Relaxed crystal structures

Na2BeSiO4 (Pc), relaxed in r2SCAN:
{"group": "Pn", "cell": {"a": 6.862, "b": 5.014, "c": 4.941, "beta": 89.88}, "sites": [["Si", "2a", 0, 0.8045, 0], ["Be", "2a", 0.2497, 0.3022, -0.0006], ["Na", "2a", 0.7515, 0.305, -0.0214], ["Na", "2a", 0.4979, 0.7898, -0.0221], ["O", "2a", 0.1891, 0.6167, 0.9356], ["O", "2a", 0.8093, 0.7274, 0.8206], ["O", "2a", 0.0571, 0.1156, 0.9379], ["O", "2a", 0.943, 0.772, 0.3198]]}

Na2LiPO4 (Pc), relaxed in r2SCAN:
{"group": "Pn", "cell": {"a": 6.836, "b": 5.408, "c": 5.146, "beta": 90.01}, "sites": [["P", "2a", 0, 0.8142, 0], ["Li", "2a", 0.2481, 0.3119, -0.0056], ["Na", "2a", 0.7541, 0.3249, -0.017], ["Na", "2a", 0.4984, 0.8285, -0.0208], ["O", "2a", 0.184, 0.6649, 0.9197], ["O", "2a", 0.8164, 0.7158, 0.8591], ["O", "2a", 0.0275, 0.0911, 0.9312], ["O", "2a", 0.9714, 0.7864, 0.2964]]}

Na2(ClO4)F (Pnma), relaxed in r2SCAN:
{"group": "Pnma", "cell": {"a": 7.708, "b": 7.105, "c": 8.349}, "sites": [["Na", "4a", 0, 0, 0], ["Na", "4c", 0.1493, 0.25, 0.2935], ["Cl", "4c", 0.3753, 0.25, 0.8551], ["O", "4c", 0.0325, 0.25, 0.5526], ["O", "4c", 0.2256, 0.25, 0.9616], ["O", "8d", 0.1315, 0.5841, 0.2548], ["F", "4c", 0.4191, 0.25, 0.365]]}

Na2(ClO4)F (Ima2), relaxed in r2SCAN:
{"group": "Ima2", "cell": {"a": 6.625, "b": 10.755, "c": 6.335}, "sites": [["Na", "4a", 0, 0, 0], ["Na", "4b", 0.25, 0.3048, 0.1382], ["F", "4b", 0.25, 0.1312, 0.962], ["Cl", "4b", 0.25, 0.8771, 0.4651], ["O", "4b", 0.25, 0.5422, 0.1498], ["O", "4b", 0.25, 0.9543, 0.2767], ["O", "8c", 0.4282, 0.7002, 0.9664]]}

Na2LiPO4 (Cmc21), relaxed in r2SCAN:
{"group": "Cmc2_1", "cell": {"a": 5.329, "b": 11.139, "c": 6.466}, "sites": [["P", "4a", 0, 0.1652, 0.099], ["Li", "4a", 0, 0.3051, 0.3883], ["Na", "4a", 0, 0.0826, 0.6645], ["Na", "4a", 0, 0.4365, 0.8207], ["O", "4a", 0, 0.3031, 0.0836], ["O", "4a", 0, 0.1325, 0.3304], ["O", "8b", 0.2334, 0.1078, -0.0038]]}

Na2LiPO4 (Pna21), relaxed in r2SCAN:
{"group": "Pna2_1", "cell": {"a": 10.72, "b": 5.156, "c": 6.899}, "sites": [["P", "4a", 0.4085, 0.2992, 0.25], ["Li", "4a", 0.1586, 0.2885, 0.4981], ["Na", "4a", 0.166, 0.2761, 0.0033], ["Na", "4a", 0.4176, 0.2338, 0.7469], ["O", "4a", 0.3367, 0.2118, 0.4337], ["O", "4a", 0.3629, 0.1508, 0.069], ["O", "4a", 0.0503, 0.2472, 0.2757], ["O", "4a", 0.1148, 0.0926, 0.7206]]}

Na2LiPO4 (Pmn21), relaxed in r2SCAN:
{"group": "Pmn2_1", "cell": {"a": 6.339, "b": 5.85, "c": 5.229}, "sites": [["P", "2a", 0, 0.8307, 0], ["Li", "2a", 0.5, 0.856, -0.0012], ["Na", "4b", 0.2456, 0.3097, 0.9917], ["O", "4b", 0.2016, 0.6918, 0.9321], ["O", "2a", 0, 0.0582, 0.8508], ["O", "2a", 0, 0.8806, 0.2892]]}
